Relaxed structures from a DFT study of Al on Ga's site at the threading edge (a-type) dislocation in GaN (P63mc)

They can include metastable forms and reference structures, such as a clean host or a free molecule. Learned potentials proposed many of the starting structures, and made any amorphous part.

Carriers that the clean core traps (340 Ga and 340 N atoms, charge +1, net moment 1 μB), relaxed in r2SCAN:
680
Lattice="27.1054 0 -0.0001 1.511 27.6512 -0.0001 0 0 10.3674" pbc="T T T"
Ga 17.972 9.803 0.001
Ga 21.074 9.768 0.001
Ga 24.167 9.846 0.001
Ga 14.909 9.944 -0.001
Ga 27.196 10.044 -0.001
Ga 19.518 12.535 0.003
Ga 22.581 12.556 0.003
Ga 16.495 12.691 0.001
Ga 25.59 12.761 0
Ga 13.5 12.898 -0.001
Ga 21.038 15.244 0
Ga 18.051 15.415 0.001
Ga 24.021 15.459 0.001
Ga 15.078 15.665 0.001
Ga 26.981 15.768 0.001
Ga 12.08 15.866 0.001
Ga 2.896 15.975 0.001
Ga 9.047 16.017 0
Ga 5.969 16.058 -0.001
Ga 16.732 18.419 0.006
Ga 25.328 18.48 0.006
Ga 13.701 18.609 0.003
Ga 1.27 18.686 0.003
Ga 10.624 18.749 0.002
Ga 4.377 18.798 0.001
Ga 7.507 18.817 0.001
Ga 18.856 21.118 -0.001
Ga 2.653 21.491 -0.001
Ga 9.118 21.543 -0.001
Ga 12.34 21.451 -0.001
Ga 5.892 21.559 -0.001
Ga 21.031 23.709 0.007
Ga 17.525 23.902 0.005
Ga 24.547 23.92 0.006
Ga 14.142 24.081 0
Ga 27.95 24.105 0.001
Ga 4.198 24.245 -0.001
Ga 10.808 24.229 -0.001
Ga 19.344 26.499 0
Ga 22.72 26.5 0.001
Ga 15.939 26.665 0.002
Ga 26.141 26.669 0.002
Ga 2.444 26.844 0
Ga 12.552 26.841 0
N 2.093 7.361 1.95
N 5.211 7.798 1.948
N 6.78 7.809 1.949
N 17.976 9.814 1.945
N 21.078 9.775 1.945
N 24.171 9.856 1.944
N 14.906 9.957 1.946
N 11.878 10.149 1.943
N 27.21 10.056 1.942
N 3.034 10.379 1.922
N 8.943 10.422 1.921
N 5.987 10.653 1.897
N 19.525 12.553 1.938
N 22.574 12.574 1.937
N 16.505 12.707 1.942
N 25.579 12.777 1.939
N 13.511 12.921 1.944
N 1.433 13.071 1.936
N 10.534 13.14 1.937
N 4.436 13.297 1.927
N 7.526 13.318 1.927
N 21.037 15.272 1.922
N 18.054 15.429 1.935
N 24.015 15.473 1.934
N 15.089 15.69 1.946
N 26.967 15.788 1.942
N 12.091 15.885 1.943
N 2.882 15.994 1.939
N 9.059 16.036 1.939
N 5.968 16.073 1.938
N 19.595 18.09 1.916
N 22.463 18.109 1.915
N 16.709 18.444 1.946
N 25.347 18.501 1.945
N 13.693 18.626 1.946
N 1.276 18.699 1.944
N 4.379 18.804 1.945
N 7.51 18.824 1.945
N 10.627 18.76 1.945
N 18.659 21.144 1.945
N 23.397 21.165 1.944
N 15.511 21.304 1.95
N 26.561 21.345 1.949
N 19.521 1.531 1.963
N 16.192 1.588 1.964
N 22.857 1.574 1.964
N 12.819 1.745 1.963
N 26.249 1.724 1.963
N 2.559 1.909 1.965
N 9.422 1.925 1.966
N 5.995 2.086 1.972
N 17.881 4.278 1.958
N 21.164 4.263 1.958
N 24.473 4.334 1.959
N 14.585 4.372 1.959
N 0.73 4.494 1.961
N 11.242 4.536 1.962
N 4.168 4.707 1.97
N 7.818 4.727 1.971
N 19.524 7.008 1.952
N 22.734 7.029 1.952
N 16.322 7.074 1.953
N 25.956 7.143 1.952
N 13.12 7.215 1.954
N 9.892 7.415 1.951
N 12.324 21.449 1.953
N 2.67 21.484 1.952
N 9.116 21.538 1.953
N 5.896 21.552 1.952
N 21.031 23.638 1.987
N 17.523 23.877 1.972
N 24.548 23.892 1.972
N 14.141 24.062 1.962
N 27.951 24.08 1.962
N 4.196 24.223 1.96
N 10.811 24.21 1.96
N 7.507 24.268 1.96
N 19.351 26.461 1.972
N 22.713 26.46 1.972
N 15.943 26.634 1.966
N 26.137 26.633 1.966
N 2.441 26.812 1.963
N 12.556 26.814 1.963
N 5.83 26.966 1.965
N 9.18 26.967 1.965
Ga 17.849 0.679 2.591
Ga 21.193 0.677 2.591
Ga 14.471 0.829 2.592
Ga 24.586 0.825 2.592
Ga 0.889 1.001 2.592
Ga 11.084 1.005 2.592
Ga 4.308 1.171 2.589
Ga 7.68 1.173 2.589
Ga 16.215 3.44 2.59
Ga 19.52 3.382 2.591
Ga 22.831 3.424 2.59
Ga 12.88 3.589 2.59
Ga 26.187 3.565 2.591
Ga 2.484 3.751 2.594
Ga 9.498 3.77 2.594
Ga 5.995 3.967 2.595
Ga 17.907 6.122 2.591
Ga 21.135 6.106 2.591
Ga 14.683 6.217 2.59
Ga 24.375 6.175 2.59
Ga 0.531 6.331 2.589
Ga 11.448 6.379 2.588
Ga 3.82 6.532 2.589
Ga 8.174 6.554 2.59
Ga 19.518 8.844 2.594
Ga 16.399 8.914 2.594
Ga 22.651 8.864 2.594
Ga 25.76 8.977 2.594
Ga 13.322 9.058 2.593
Ga 1.702 9.187 2.594
Ga 10.29 9.248 2.594
Ga 4.611 9.555 2.586
Ga 7.378 9.572 2.586
Ga 17.976 11.641 2.595
Ga 21.057 11.598 2.595
Ga 24.135 11.682 2.594
Ga 14.943 11.799 2.593
Ga 27.154 11.895 2.591
Ga 11.945 11.999 2.59
Ga 3.008 12.199 2.589
Ga 8.973 12.243 2.589
Ga 5.988 12.409 2.588
Ga 19.507 14.359 2.596
Ga 22.579 14.379 2.595
Ga 16.496 14.535 2.593
Ga 25.585 14.603 2.592
Ga 13.524 14.767 2.591
Ga 1.438 14.9 2.591
Ga 10.529 14.971 2.59
Ga 4.446 15.1 2.592
Ga 7.507 15.122 2.591
Ga 21.036 17.039 2.594
Ga 18.048 17.232 2.595
Ga 24.022 17.274 2.594
Ga 15.131 17.533 2.594
Ga 26.936 17.62 2.594
Ga 12.117 17.721 2.591
Ga 2.859 17.815 2.592
Ga 5.952 17.893 2.591
Ga 9.053 17.858 2.591
Ga 19.83 19.843 2.583
Ga 22.229 19.862 2.582
Ga 16.982 20.266 2.591
Ga 25.082 20.317 2.591
Ga 13.863 20.456 2.587
Ga 28.218 20.521 2.588
Ga 4.305 20.63 2.589
Ga 10.694 20.59 2.588
Ga 7.504 20.652 2.589
Ga 19.169 22.935 2.604
Ga 22.896 22.953 2.603
Ga 15.763 23.128 2.59
Ga 26.317 23.164 2.59
Ga 2.562 23.314 2.589
Ga 12.433 23.282 2.588
Ga 5.865 23.385 2.589
Ga 9.144 23.373 2.589
Ga 21.031 25.557 2.592
Ga 17.599 25.723 2.592
Ga 24.471 25.734 2.592
Ga 14.205 25.899 2.591
Ga 27.886 25.914 2.592
Ga 4.168 26.063 2.59
Ga 7.506 26.112 2.589
Ga 10.836 26.054 2.59
N 17.911 6.127 4.544
N 21.128 6.113 4.544
N 14.709 6.217 4.543
N 24.349 6.181 4.542
N 0.448 6.323 4.538
N 11.533 6.365 4.539
N 3.562 6.49 4.519
N 8.437 6.511 4.519
N 19.516 8.842 4.538
N 16.402 8.906 4.537
N 22.644 8.861 4.537
N 13.341 9.043 4.535
N 25.743 8.968 4.534
N 1.663 9.167 4.529
N 10.333 9.225 4.53
N 4.539 9.54 4.498
N 7.453 9.557 4.499
N 17.967 11.63 4.534
N 21.056 11.593 4.533
N 24.141 11.672 4.532
N 14.938 11.784 4.535
N 27.158 11.882 4.531
N 11.943 11.98 4.534
N 3.003 12.194 4.521
N 8.979 12.237 4.521
N 5.989 12.374 4.509
N 19.5 14.347 4.526
N 22.588 14.368 4.526
N 16.494 14.528 4.531
N 25.59 14.597 4.53
N 13.519 14.75 4.536
N 1.443 14.891 4.53
N 10.524 14.961 4.531
N 4.452 15.085 4.526
N 7.5 15.106 4.526
N 21.038 17.011 4.506
N 18.085 17.245 4.521
N 23.989 17.288 4.52
N 15.153 17.521 4.539
N 26.916 17.614 4.536
N 12.123 17.711 4.538
N 2.853 17.808 4.536
N 5.948 17.887 4.535
N 9.05 17.85 4.536
N 20.241 19.858 4.53
N 21.819 19.87 4.53
N 17.144 20.253 4.546
N 24.925 20.306 4.545
N 13.912 20.453 4.547
N 28.171 20.522 4.546
N 4.29 20.636 4.544
N 10.707 20.591 4.545
N 7.502 20.656 4.544
N 17.846 0.698 4.558
N 21.195 0.699 4.558
N 14.471 0.851 4.555
N 24.584 0.852 4.555
N 0.886 1.029 4.556
N 11.086 1.028 4.556
N 4.313 1.204 4.56
N 7.676 1.204 4.56
N 19.519 3.397 4.551
N 22.829 3.442 4.551
N 16.217 3.455 4.551
N 12.888 3.603 4.551
N 26.177 3.584 4.551
N 2.47 3.765 4.558
N 9.512 3.78 4.559
N 5.996 4.026 4.571
N 19.211 22.94 4.573
N 22.856 22.96 4.572
N 15.787 23.13 4.559
N 26.294 23.171 4.558
N 2.552 23.33 4.552
N 12.442 23.294 4.553
N 5.861 23.401 4.55
N 9.146 23.386 4.55
N 21.031 25.579 4.569
N 17.605 25.741 4.56
N 24.466 25.757 4.559
N 14.209 25.919 4.556
N 27.881 25.939 4.556
N 4.169 26.09 4.556
N 7.505 26.133 4.554
N 10.834 26.077 4.556
Ga 4.885 7.715 5.083
Ga 7.111 7.732 5.084
Ga 16.187 1.616 5.182
Ga 19.52 1.557 5.182
Ga 22.861 1.605 5.182
Ga 12.818 1.771 5.182
Ga 26.249 1.755 5.182
Ga 2.556 1.935 5.182
Ga 9.426 1.948 5.181
Ga 5.995 2.122 5.179
Ga 17.881 4.293 5.18
Ga 21.162 4.281 5.18
Ga 14.59 4.387 5.178
Ga 24.467 4.353 5.179
Ga 0.712 4.509 5.176
Ga 11.261 4.546 5.175
Ga 4.122 4.735 5.182
Ga 7.866 4.754 5.182
Ga 19.522 7.012 5.181
Ga 22.721 7.033 5.18
Ga 16.332 7.075 5.18
Ga 25.912 7.144 5.178
Ga 13.165 7.211 5.177
Ga 1.947 7.352 5.177
Ga 10.042 7.403 5.177
Ga 17.972 9.803 5.185
Ga 21.074 9.768 5.185
Ga 24.167 9.846 5.185
Ga 14.909 9.944 5.183
Ga 27.196 10.044 5.183
Ga 11.894 10.133 5.182
Ga 3.013 10.376 5.176
Ga 8.968 10.418 5.176
Ga 5.99 10.576 5.164
Ga 19.518 12.536 5.188
Ga 22.581 12.557 5.188
Ga 16.494 12.69 5.185
Ga 25.591 12.761 5.184
Ga 13.5 12.898 5.183
Ga 1.445 13.058 5.181
Ga 10.526 13.126 5.181
Ga 4.452 13.267 5.18
Ga 7.514 13.288 5.18
Ga 21.038 15.243 5.194
Ga 18.05 15.414 5.189
Ga 24.022 15.457 5.189
Ga 15.078 15.665 5.186
Ga 26.982 15.767 5.186
Ga 12.08 15.866 5.185
Ga 2.896 15.975 5.184
Ga 9.047 16.017 5.184
Ga 5.969 16.058 5.183
Ga 19.642 18.074 5.203
Ga 22.421 18.092 5.203
Ga 16.731 18.417 5.195
Ga 25.329 18.478 5.195
Ga 13.701 18.608 5.188
Ga 1.27 18.686 5.188
Ga 10.624 18.749 5.185
Ga 4.377 18.798 5.185
Ga 7.507 18.817 5.184
Ga 18.829 21.133 5.2
Ga 23.231 21.156 5.2
Ga 15.572 21.293 5.187
Ga 26.503 21.339 5.187
Ga 2.654 21.491 5.183
Ga 9.118 21.543 5.183
Ga 12.34 21.45 5.183
Ga 5.892 21.559 5.183
Ga 21.031 23.71 5.201
Ga 17.521 23.907 5.194
Ga 24.55 23.926 5.194
Ga 14.141 24.081 5.185
Ga 27.951 24.105 5.186
Ga 4.198 24.245 5.183
Ga 10.808 24.229 5.183
Ga 7.506 24.286 5.182
Ga 19.344 26.499 5.185
Ga 22.72 26.501 5.185
Ga 15.938 26.666 5.186
Ga 26.142 26.67 5.186
Ga 2.444 26.844 5.184
Ga 12.552 26.841 5.184
Ga 5.835 26.994 5.182
Ga 9.175 26.993 5.181
N 19.521 1.532 7.147
N 16.192 1.589 7.148
N 22.857 1.575 7.148
N 12.818 1.746 7.147
N 26.25 1.725 7.147
N 2.56 1.909 7.149
N 9.422 1.925 7.149
N 17.881 4.279 7.142
N 21.164 4.264 7.142
N 24.473 4.334 7.143
N 14.585 4.372 7.143
N 0.731 4.494 7.145
N 11.242 4.536 7.146
N 19.524 7.008 7.136
N 22.734 7.029 7.136
N 16.322 7.075 7.137
N 25.956 7.144 7.136
N 13.12 7.215 7.137
N 2.093 7.361 7.133
N 9.892 7.415 7.134
N 5.211 7.798 7.132
N 6.78 7.809 7.132
N 17.977 9.815 7.129
N 21.077 9.777 7.129
N 24.171 9.857 7.128
N 14.906 9.957 7.13
N 11.878 10.149 7.127
N 27.21 10.055 7.125
N 3.034 10.379 7.105
N 8.943 10.422 7.105
N 5.988 10.653 7.081
N 19.526 12.558 7.122
N 22.573 12.579 7.122
N 16.504 12.707 7.126
N 25.581 12.777 7.123
N 13.51 12.92 7.128
N 1.434 13.07 7.12
N 10.534 13.14 7.12
N 4.437 13.297 7.111
N 7.526 13.318 7.111
N 21.037 15.289 7.111
N 18.049 15.43 7.121
N 24.02 15.473 7.12
N 15.086 15.689 7.129
N 26.971 15.786 7.126
N 12.089 15.884 7.126
N 2.884 15.994 7.123
N 9.058 16.035 7.123
N 5.969 16.072 7.122
N 19.575 18.11 7.106
N 22.485 18.127 7.105
N 16.698 18.444 7.131
N 25.359 18.5 7.129
N 13.688 18.625 7.13
N 1.281 18.698 7.128
N 4.381 18.804 7.128
N 7.51 18.824 7.129
N 10.625 18.76 7.129
N 18.597 21.154 7.123
N 23.456 21.174 7.123
N 15.498 21.301 7.137
N 26.573 21.343 7.136
N 12.319 21.449 7.136
N 2.675 21.485 7.136
N 9.115 21.538 7.136
N 5.897 21.552 7.136
N 14.139 24.063 7.146
N 27.953 24.081 7.146
N 4.197 24.223 7.144
N 10.81 24.211 7.144
N 7.507 24.269 7.143
N 15.942 26.637 7.15
N 26.139 26.636 7.15
N 2.441 26.813 7.147
N 12.555 26.814 7.147
N 5.831 26.967 7.149
N 9.18 26.968 7.149
N 5.995 2.087 7.156
N 4.168 4.707 7.153
N 7.818 4.727 7.154
N 21.031 23.641 7.173
N 17.517 23.886 7.157
N 24.554 23.9 7.157
N 19.351 26.462 7.156
N 22.713 26.462 7.156
Ga 19.912 19.931 7.694
Ga 22.145 19.947 7.693
Ga 17.849 0.679 7.775
Ga 21.193 0.678 7.775
Ga 14.47 0.83 7.776
Ga 24.586 0.826 7.776
Ga 0.889 1.002 7.776
Ga 11.084 1.006 7.776
Ga 4.309 1.171 7.773
Ga 7.68 1.173 7.773
Ga 16.215 3.44 7.774
Ga 19.52 3.383 7.774
Ga 22.831 3.424 7.774
Ga 12.879 3.59 7.774
Ga 26.187 3.565 7.774
Ga 2.484 3.751 7.778
Ga 9.498 3.77 7.778
Ga 5.995 3.967 7.779
Ga 17.907 6.123 7.775
Ga 21.135 6.106 7.774
Ga 14.684 6.217 7.773
Ga 24.375 6.176 7.774
Ga 0.531 6.331 7.772
Ga 11.447 6.379 7.772
Ga 3.82 6.532 7.773
Ga 8.174 6.554 7.774
Ga 19.519 8.845 7.777
Ga 16.399 8.915 7.778
Ga 22.651 8.865 7.777
Ga 25.759 8.978 7.778
Ga 13.322 9.058 7.777
Ga 1.702 9.186 7.778
Ga 10.29 9.248 7.777
Ga 4.611 9.554 7.77
Ga 7.378 9.572 7.769
Ga 17.977 11.644 7.778
Ga 21.057 11.602 7.778
Ga 24.134 11.685 7.778
Ga 14.943 11.798 7.777
Ga 27.154 11.895 7.775
Ga 11.945 11.999 7.774
Ga 3.008 12.198 7.773
Ga 8.973 12.242 7.773
Ga 5.988 12.408 7.772
Ga 19.509 14.368 7.778
Ga 22.577 14.389 7.778
Ga 16.496 14.536 7.777
Ga 25.586 14.603 7.776
Ga 13.522 14.766 7.775
Ga 1.439 14.899 7.775
Ga 10.529 14.971 7.774
Ga 4.447 15.1 7.775
Ga 7.507 15.121 7.775
Ga 21.036 17.078 7.767
Ga 18.052 17.243 7.777
Ga 24.019 17.284 7.776
Ga 15.127 17.532 7.777
Ga 26.94 17.619 7.778
Ga 12.114 17.72 7.775
Ga 2.862 17.815 7.776
Ga 5.952 17.892 7.775
Ga 9.052 17.858 7.775
Ga 16.982 20.265 7.779
Ga 25.082 20.315 7.779
Ga 13.858 20.456 7.771
Ga 28.223 20.521 7.772
Ga 4.307 20.63 7.772
Ga 10.692 20.59 7.772
Ga 7.504 20.652 7.772
Ga 19.16 22.924 7.782
Ga 22.904 22.943 7.782
Ga 15.761 23.125 7.771
Ga 26.318 23.162 7.772
Ga 2.563 23.314 7.772
Ga 12.432 23.282 7.772
Ga 5.865 23.386 7.772
Ga 9.144 23.373 7.772
Ga 21.031 25.555 7.776
Ga 17.598 25.726 7.777
Ga 24.472 25.737 7.777
Ga 14.204 25.9 7.775
Ga 27.886 25.915 7.775
Ga 4.168 26.064 7.774
Ga 7.506 26.112 7.773
Ga 10.836 26.054 7.773
N 17.846 0.698 9.742
N 21.195 0.699 9.742
N 14.472 0.851 9.739
N 24.584 0.852 9.739
N 0.886 1.029 9.74
N 11.086 1.028 9.74
N 4.313 1.204 9.744
N 7.676 1.204 9.744
N 19.519 3.397 9.735
N 22.829 3.442 9.735
N 16.217 3.455 9.735
N 12.888 3.603 9.735
N 26.177 3.584 9.735
N 2.47 3.765 9.742
N 9.512 3.78 9.742
N 17.911 6.127 9.728
N 21.128 6.113 9.728
N 14.709 6.217 9.726
N 24.349 6.181 9.726
N 0.449 6.323 9.722
N 11.533 6.365 9.723
N 3.562 6.49 9.702
N 8.437 6.511 9.703
N 19.516 8.841 9.721
N 16.402 8.906 9.721
N 22.644 8.861 9.721
N 13.341 9.043 9.719
N 25.743 8.968 9.718
N 1.663 9.167 9.713
N 10.333 9.225 9.714
N 4.539 9.54 9.682
N 7.453 9.557 9.682
N 17.967 11.63 9.717
N 21.056 11.592 9.717
N 24.141 11.672 9.716
N 14.938 11.784 9.719
N 27.158 11.882 9.715
N 11.943 11.98 9.718
N 3.003 12.194 9.705
N 8.979 12.237 9.705
N 5.989 12.374 9.693
N 19.499 14.345 9.709
N 22.589 14.366 9.709
N 16.493 14.527 9.716
N 25.59 14.597 9.714
N 13.519 14.75 9.72
N 1.443 14.891 9.714
N 10.524 14.961 9.715
N 4.452 15.085 9.71
N 7.5 15.106 9.71
N 21.038 17.008 9.685
N 18.085 17.245 9.708
N 23.989 17.288 9.707
N 15.153 17.521 9.723
N 26.917 17.614 9.721
N 12.123 17.711 9.722
N 2.853 17.809 9.72
N 5.948 17.888 9.719
N 9.05 17.85 9.72
N 20.247 19.856 9.745
N 21.813 19.868 9.745
N 17.144 20.255 9.739
N 24.924 20.308 9.738
N 13.911 20.453 9.733
N 28.171 20.523 9.731
N 4.29 20.636 9.729
N 10.706 20.591 9.729
N 7.502 20.656 9.728
N 15.786 23.131 9.741
N 26.294 23.172 9.741
N 2.552 23.331 9.736
N 12.442 23.294 9.737
N 5.861 23.401 9.734
N 9.146 23.386 9.734
N 17.605 25.74 9.745
N 24.465 25.756 9.745
N 14.209 25.919 9.74
N 27.881 25.94 9.74
N 4.169 26.09 9.739
N 7.505 26.133 9.738
N 10.834 26.077 9.739
N 5.996 4.026 9.755
N 19.21 22.938 9.755
N 22.856 22.958 9.754
N 21.031 25.58 9.753
Ga 4.885 7.715 10.266
Ga 7.111 7.732 10.268
Ga 5.99 10.576 10.348
Ga 16.187 1.616 10.366
Ga 19.52 1.557 10.366
Ga 22.861 1.605 10.366
Ga 12.818 1.771 10.366
Ga 26.249 1.755 10.366
Ga 2.556 1.935 10.365
Ga 9.426 1.948 10.365
Ga 5.995 2.122 10.362
Ga 17.881 4.293 10.364
Ga 21.162 4.281 10.364
Ga 14.59 4.387 10.362
Ga 24.467 4.353 10.362
Ga 0.712 4.509 10.359
Ga 11.261 4.546 10.359
Ga 4.122 4.735 10.366
Ga 7.866 4.754 10.366
Ga 19.522 7.011 10.365
Ga 22.721 7.033 10.364
Ga 16.332 7.075 10.363
Ga 25.912 7.144 10.361
Ga 13.165 7.211 10.36
Ga 1.947 7.352 10.361
Ga 10.042 7.403 10.361
Ga 11.894 10.133 10.365
Ga 3.013 10.376 10.36
Ga 8.968 10.418 10.36
Ga 1.445 13.058 10.365
Ga 10.526 13.126 10.365
Ga 4.452 13.267 10.364
Ga 7.514 13.288 10.364
Ga 19.647 18.089 10.356
Ga 22.416 18.106 10.357
Ga 23.203 21.14 10.366
Ga 15.576 21.293 10.364
Ga 26.499 21.339 10.364
Ga 7.506 24.286 10.366
Ga 5.835 26.994 10.365
Ga 9.175 26.993 10.365
